Relaxed structures: Fd-3m LuRh2(100) on Cmcm NbB(010)

2 cells of LuRh2(100) on 5 of NbB(010), with [010] along [10-2]; the film is strained by −0.4% and −4.2% in the plane and +2.9% along its normal. The learned potential PET-MAD placed the film on the substrate, for up to three pairs of terminations. DFT then relaxed up to 6 Å on each side of the interface, with the rest of the substrate held and the rest of the film rigid, and the same atoms of each slab alone.

The interface (30 B, 14 Lu, 30 Nb and 28 Rh atoms), relaxed in r2SCAN+rVV10:
102
Lattice="-6.3284 3.2922 0 -3.1642 -6.5845 0 0 0 38.4" pbc="T T F"
Nb -8.705 -3.293 6.648
Nb -5.54 -3.293 6.648
Nb -2.376 -3.293 6.648
Nb -5.54 -0.001 6.648
Nb -2.376 -0.001 6.648
B -3.958 -4.943 7.385
B -7.122 -1.651 7.385
B -3.958 -1.651 7.385
B -0.794 -1.651 7.385
B -3.958 1.641 7.385
B -5.539 -4.94 8.369
B -2.375 -4.94 8.369
B -5.539 -1.647 8.369
B -2.375 -1.647 8.369
B -5.539 1.645 8.369
Nb -7.119 -3.295 9.129
Nb -3.954 -3.294 9.129
Nb -7.119 -0.002 9.129
Nb -3.954 -0.002 9.129
Nb -0.79 -0.002 9.129
Nb -5.537 -4.937 10.946
Nb -2.373 -4.937 10.946
Nb -5.537 -1.645 10.946
Nb -2.373 -1.645 10.946
Nb -5.537 1.647 10.946
B -7.119 -3.292 11.7
B -3.955 -3.292 11.7
B -7.119 0 11.7
B -3.955 0 11.7
B -0.791 0 11.7
B -8.702 -3.292 12.726
B -5.537 -3.292 12.726
B -2.373 -3.292 12.726
B -5.537 0 12.726
B -2.373 0 12.726
Nb -3.954 -4.938 13.468
Nb -7.119 -1.645 13.47
Nb -3.955 -1.646 13.469
Nb -0.792 -1.641 13.468
Nb -3.954 1.643 13.469
Nb -8.699 -3.295 15.317
Nb -5.535 -3.301 15.311
Nb -2.371 -3.281 15.312
Nb -5.541 0.012 15.315
Nb -2.371 0.004 15.322
B -3.949 -4.95 16.069
B -7.118 -1.642 16.053
B -3.959 -1.634 16.06
B -0.784 -1.623 16.099
B -3.959 1.636 16.099
B -5.543 -1.65 16.999
B -8.69 -1.638 17.012
B -2.386 -1.63 17.047
B -5.516 -4.949 17.055
B -5.538 1.655 17.064
Nb -3.952 -3.289 17.807
Nb -7.097 -3.298 17.856
Nb -7.136 0.024 17.855
Nb -3.976 -0.024 17.882
Nb -0.768 0.034 17.924
Rh -8.603 -1.69 19.318
Rh -5.61 -1.602 19.298
Rh -5.716 -4.976 19.427
Rh -2.245 -1.602 19.406
Lu -5.469 1.591 20.296
Lu -3.927 -3.259 20.861
Rh -0.939 0.229 21.147
Rh -3.476 -0.165 21.478
Rh -5.928 -1.129 21.673
Rh -8.178 -1.954 21.751
Lu -6.382 -4.086 22.521
Lu -1.494 -2.306 22.487
Rh -3.601 -4.478 23.41
Rh -4.288 -1.948 23.419
Rh -5.118 0.52 23.41
Rh -5.95 2.949 23.414
Lu -7.107 -1.552 24.43
Lu -2.365 0.08 24.357
Rh -5.147 -3.63 25.308
Rh -2.773 -2.808 25.311
Rh -6.729 1.308 25.308
Rh -4.355 2.131 25.311
Lu -3.17 -5.688 26.273
Lu -4.752 -0.75 26.273
Rh -6.755 -2.811 27.221
Rh -2.009 -1.165 27.221
Rh -7.493 -0.335 27.222
Rh -2.746 1.311 27.222
Lu -3.966 -3.22 28.105
Lu -5.548 1.719 28.105
Rh -8.352 -1.921 29.136
Rh -3.606 -0.275 29.136
Rh -5.914 -1.23 29.151
Rh -1.168 0.416 29.151
Lu -6.338 -4.045 29.912
Lu -1.592 -2.398 29.912
Rh -3.664 -4.416 30.994
Rh -4.253 -2.031 30.989
Rh -5.246 0.522 30.994
Rh -5.835 2.908 30.989
Lu -7.137 -1.576 31.758
Lu -2.39 0.07 31.758

The strained slab of Fd-3m LuRh2(100) alone (14 Lu and 28 Rh atoms), relaxed in r2SCAN+rVV10:
42
Lattice="-6.3284 3.2922 0 -3.1642 -6.5845 0 0 0 25.6" pbc="T T F"
Rh -6.639 -2.784 6.828
Rh -1.893 -1.138 6.828
Rh -7.542 -0.288 6.827
Rh -2.795 1.358 6.827
Lu -3.927 -3.183 7.483
Lu -5.509 1.756 7.483
Rh -8.278 -1.994 8.616
Rh -5.909 -1.079 8.622
Rh -3.531 -0.348 8.616
Rh -1.163 0.567 8.622
Lu -6.3 -4.005 9.448
Lu -1.554 -2.359 9.448
Rh -3.53 -4.382 10.449
Rh -4.322 -1.981 10.449
Rh -5.112 0.556 10.449
Rh -5.904 2.957 10.449
Lu -7.092 -1.536 11.346
Lu -2.346 0.11 11.346
Rh -5.115 -3.593 12.357
Rh -2.741 -2.77 12.359
Rh -6.697 1.346 12.357
Rh -4.323 2.168 12.359
Lu -3.138 -5.651 13.321
Lu -4.72 -0.712 13.321
Rh -6.723 -2.774 14.269
Rh -1.977 -1.128 14.269
Rh -7.46 -0.298 14.27
Rh -2.714 1.348 14.27
Lu -3.933 -3.182 15.154
Lu -5.515 1.756 15.154
Rh -8.32 -1.883 16.184
Rh -5.882 -1.193 16.198
Rh -3.574 -0.237 16.184
Rh -1.135 0.454 16.198
Lu -6.306 -4.007 16.96
Lu -1.559 -2.361 16.96
Rh -3.631 -4.379 18.042
Rh -4.221 -1.993 18.037
Rh -5.213 0.559 18.042
Rh -5.803 2.945 18.037
Lu -7.104 -1.539 18.806
Lu -2.358 0.107 18.806

The interface (30 B, 14 Lu, 30 Nb and 28 Rh atoms), relaxed in r2SCAN+rVV10:
102
Lattice="-6.3284 3.2922 0 -3.1642 -6.5845 0 0 0 38.4" pbc="T T F"
Nb -8.705 -3.293 6.575
Nb -5.54 -3.293 6.575
Nb -2.376 -3.293 6.575
Nb -5.54 -0.001 6.575
Nb -2.376 -0.001 6.575
B -3.958 -4.943 7.312
B -7.122 -1.651 7.312
B -3.958 -1.651 7.312
B -0.794 -1.651 7.312
B -3.958 1.641 7.312
B -5.539 -4.94 8.296
B -2.375 -4.94 8.296
B -5.539 -1.647 8.296
B -2.375 -1.647 8.296
B -5.539 1.645 8.296
Nb -7.119 -3.295 9.056
Nb -3.954 -3.294 9.056
Nb -7.119 -0.002 9.056
Nb -3.954 -0.002 9.056
Nb -0.79 -0.002 9.056
Nb -5.537 -4.937 10.873
Nb -2.373 -4.937 10.873
Nb -5.537 -1.645 10.873
Nb -2.373 -1.645 10.873
Nb -5.537 1.647 10.873
B -7.119 -3.292 11.627
B -3.955 -3.292 11.627
B -7.119 0 11.627
B -3.955 0 11.627
B -0.791 0 11.627
B -8.702 -3.292 12.653
B -5.537 -3.292 12.653
B -2.373 -3.292 12.653
B -5.537 0 12.653
B -2.373 0 12.653
Nb -3.956 -4.941 13.396
Nb -7.119 -1.65 13.393
Nb -3.956 -1.644 13.396
Nb -0.795 -1.645 13.394
Nb -3.954 1.649 13.391
Nb -8.705 -3.296 15.233
Nb -2.378 -3.299 15.23
Nb -5.536 -0.001 15.22
Nb -5.531 -3.313 15.259
Nb -2.379 0.017 15.266
B -3.958 -4.949 16.038
B -7.116 -1.681 15.972
B -3.962 -1.633 16.011
B -0.796 -1.626 15.988
B -3.963 1.647 16.034
B -5.538 -1.655 16.939
B -5.564 1.636 16.945
B -8.692 -1.667 16.953
B -2.395 -1.628 16.954
B -5.523 -4.949 17.051
Nb -7.155 -0.045 17.653
Nb -7.153 -3.296 17.84
Nb -3.908 -3.299 17.805
Nb -4.03 0.034 17.837
Nb -0.718 -0.021 17.852
Rh -5.536 -1.74 19.241
Rh -2.354 -1.47 19.215
Rh -8.639 -1.591 19.338
Lu -5.418 -4.789 20.067
Lu -6.442 0.624 20.299
Rh -8.024 -3.891 20.739
Rh -3.582 -2.82 21.007
Rh -3.963 -0.2 20.96
Lu -6.211 -2.198 21.884
Lu -1.358 -0.55 21.978
Rh -1.761 -3.364 22.735
Rh -3.934 -4.567 22.822
Rh -3.292 1.604 22.78
Rh -5.621 0.664 22.865
Lu -3.747 -1.45 23.768
Lu -8.431 -3.131 23.889
Rh -5.564 -3.503 24.689
Rh -0.948 -1.878 24.718
Rh -6.486 -1.041 24.671
Rh -1.816 0.574 24.724
Lu -2.911 -3.926 25.631
Lu -4.493 1.012 25.631
Rh -7.26 -2.691 26.592
Rh -4.887 -1.869 26.594
Rh -2.514 -1.045 26.592
Rh -0.14 -0.223 26.594
Lu -5.271 -4.785 27.564
Lu -6.853 0.154 27.564
Rh -2.526 -5.174 28.521
Rh -3.282 -2.7 28.501
Rh -4.108 -0.236 28.521
Rh -4.864 2.238 28.501
Lu -6.039 -2.34 29.346
Lu -1.293 -0.694 29.346
Rh -4.119 -4.323 30.392
Rh -7.991 -0.278 30.363
Rh -5.701 0.615 30.392
Rh -3.245 1.368 30.363
Lu -8.397 -3.174 31.276
Lu -3.651 -1.528 31.276
Rh -6.255 -1.629 31.858
Rh -1.509 0.017 31.858

The strained slab of Fd-3m LuRh2(100) alone (14 Lu and 28 Rh atoms), relaxed in r2SCAN+rVV10:
42
Lattice="-6.3284 3.2922 0 -3.1642 -6.5845 0 0 0 25.6" pbc="T T F"
Rh -6.742 -2.58 6.601
Rh -1.996 -0.933 6.601
Lu -5.22 -4.778 7.178
Lu -6.803 0.161 7.178
Rh -3.347 -2.709 8.081
Rh -8.789 -1.93 8.114
Rh -4.043 -0.284 8.114
Rh -4.929 2.229 8.081
Lu -6.018 -2.307 9.046
Lu -1.271 -0.661 9.046
Rh -4.128 -4.402 9.925
Rh -1.75 -3.528 9.943
Rh -5.71 0.537 9.925
Rh -3.333 1.411 9.943
Lu -8.439 -3.119 10.906
Lu -3.693 -1.473 10.906
Rh -6.498 -1.088 11.843
Rh -1.752 0.558 11.843
Rh -5.691 -3.548 11.853
Rh -0.945 -1.901 11.853
Lu -2.933 -3.953 12.772
Lu -4.515 0.986 12.772
Rh -7.282 -2.718 13.733
Rh -4.909 -1.895 13.735
Rh -2.536 -1.072 13.733
Rh -0.162 -0.249 13.735
Lu -5.293 -4.811 14.705
Lu -6.875 0.127 14.705
Rh -3.304 -2.727 15.642
Rh -4.886 2.211 15.642
Rh -2.548 -5.201 15.662
Rh -4.13 -0.262 15.662
Lu -6.061 -2.367 16.487
Lu -1.315 -0.721 16.487
Rh -4.141 -4.35 17.532
Rh -8.013 -0.305 17.503
Rh -5.723 0.589 17.532
Rh -3.267 1.341 17.503
Lu -8.419 -3.2 18.417
Lu -3.673 -1.554 18.417
Rh -6.277 -1.656 18.999
Rh -1.531 -0.01 18.999

The interface (30 B, 14 Lu, 30 Nb and 28 Rh atoms), relaxed in r2SCAN+rVV10:
102
Lattice="-6.3284 3.2922 0 -3.1642 -6.5845 0 0 0 38.4" pbc="T T F"
Nb -8.705 -3.293 6.718
Nb -5.54 -3.293 6.718
Nb -2.376 -3.293 6.718
Nb -5.54 -0.001 6.718
Nb -2.376 -0.001 6.718
B -3.958 -4.943 7.455
B -7.122 -1.651 7.455
B -3.958 -1.651 7.455
B -0.794 -1.651 7.455
B -3.958 1.641 7.455
B -5.539 -4.94 8.44
B -2.375 -4.94 8.44
B -5.539 -1.647 8.44
B -2.375 -1.647 8.44
B -5.539 1.645 8.44
Nb -7.119 -3.295 9.2
Nb -3.954 -3.294 9.2
Nb -7.119 -0.002 9.2
Nb -3.954 -0.002 9.2
Nb -0.79 -0.002 9.2
Nb -5.537 -4.937 11.016
Nb -2.373 -4.937 11.016
Nb -5.537 -1.645 11.016
Nb -2.373 -1.645 11.016
Nb -5.537 1.647 11.016
B -7.119 -3.292 11.771
B -3.955 -3.292 11.771
B -7.119 0 11.771
B -3.955 0 11.771
B -0.791 0 11.771
B -8.702 -3.292 12.796
B -5.537 -3.292 12.796
B -2.373 -3.292 12.796
B -5.537 0 12.796
B -2.373 0 12.796
Nb -3.955 -4.939 13.533
Nb -0.793 -1.65 13.541
Nb -7.118 -1.643 13.542
Nb -3.955 -1.647 13.54
Nb -3.956 1.646 13.533
Nb -8.702 -3.292 15.368
Nb -5.532 -3.272 15.385
Nb -2.381 -3.29 15.395
Nb -5.529 -0.007 15.402
Nb -2.381 -0.018 15.377
B -3.957 -4.929 16.103
B -3.952 1.64 16.106
B -3.954 -1.651 16.246
B -0.803 -1.659 16.164
B -7.11 -1.639 16.169
B -5.539 -4.939 17.061
B -8.7 -1.648 17.086
B -5.544 1.649 17.099
B -2.386 -1.653 17.187
B -5.521 -1.642 17.202
Nb -0.784 0.044 17.842
Nb -7.134 -3.323 17.863
Nb -7.129 -0.001 17.949
Nb -3.943 -3.431 18.02
Nb -3.956 0.122 17.994
Rh -5.598 1.85 19.514
Rh -8.663 -2.023 19.613
Lu -2.112 -1.248 19.937
Lu -5.754 -1.971 19.951
Rh -3.411 -3.248 20.749
Rh -4.322 0.023 20.782
Lu -5.398 -4.922 21.295
Lu -7.026 0.071 21.719
Rh -6.558 2.799 21.974
Rh -7.529 -2.64 22.173
Rh -5.018 -2.033 22.531
Rh -2.688 -1.146 22.565
Lu -4.575 0.947 23.436
Lu -3.111 -4.069 23.458
Rh -1.746 0.523 24.226
Rh -5.93 -3.655 24.25
Rh -0.964 -1.941 24.291
Rh -6.655 -1.184 24.328
Lu -8.576 -3.208 25.223
Lu -3.83 -1.562 25.223
Rh -4.223 -4.443 26.186
Rh -1.851 -3.62 26.183
Rh -5.806 0.495 26.186
Rh -3.433 1.319 26.183
Lu -6.203 -2.388 27.178
Lu -1.457 -0.742 27.178
Rh -2.643 -5.254 28.085
Rh -3.431 -2.819 28.09
Rh -4.226 -0.315 28.085
Rh -5.013 2.12 28.09
Lu -5.415 -4.858 29.095
Lu -6.998 0.081 29.095
Rh -5.016 -1.96 29.943
Rh -0.27 -0.314 29.943
Rh -7.398 -2.813 29.952
Rh -2.651 -1.167 29.952
Lu -3.044 -4.034 31.073
Lu -4.626 0.904 31.073
Rh -5.783 -3.641 31.747
Rh -1.036 -1.995 31.747
Rh -6.619 -1.133 31.748
Rh -1.872 0.513 31.748

The strained slab of Fd-3m LuRh2(100) alone (14 Lu and 28 Rh atoms), relaxed in r2SCAN+rVV10:
42
Lattice="-6.3284 3.2922 0 -3.1642 -6.5845 0 0 0 25.6" pbc="T T F"
Lu -6.205 -2.405 6.82
Lu -1.459 -0.759 6.82
Rh -2.802 -5.27 7.58
Rh -3.274 -2.834 7.583
Rh -4.384 -0.331 7.58
Rh -4.856 2.104 7.583
Lu -5.412 -4.873 8.668
Lu -6.994 0.065 8.668
Rh -7.429 -2.721 9.436
Rh -4.981 -2.087 9.432
Rh -2.683 -1.075 9.436
Rh -0.235 -0.441 9.432
Lu -3.039 -4.048 10.459
Lu -4.621 0.89 10.459
Rh -5.847 -3.646 11.354
Rh -1.101 -2 11.354
Rh -6.559 -1.159 11.353
Rh -1.813 0.487 11.353
Lu -8.578 -3.226 12.278
Lu -3.832 -1.58 12.278
Rh -4.225 -4.461 13.241
Rh -1.852 -3.638 13.239
Rh -5.807 0.477 13.241
Rh -3.434 1.301 13.239
Lu -6.204 -2.406 14.234
Lu -1.458 -0.76 14.234
Rh -2.645 -5.272 15.141
Rh -3.432 -2.836 15.146
Rh -4.227 -0.333 15.141
Rh -5.014 2.102 15.146
Lu -5.417 -4.875 16.151
Lu -6.999 0.063 16.151
Rh -7.399 -2.831 17.007
Rh -5.018 -1.978 16.999
Rh -2.653 -1.185 17.007
Rh -0.272 -0.332 16.999
Lu -3.045 -4.052 18.128
Lu -4.627 0.886 18.128
Rh -5.784 -3.658 18.803
Rh -1.038 -2.012 18.803
Rh -6.62 -1.151 18.804
Rh -1.874 0.495 18.804
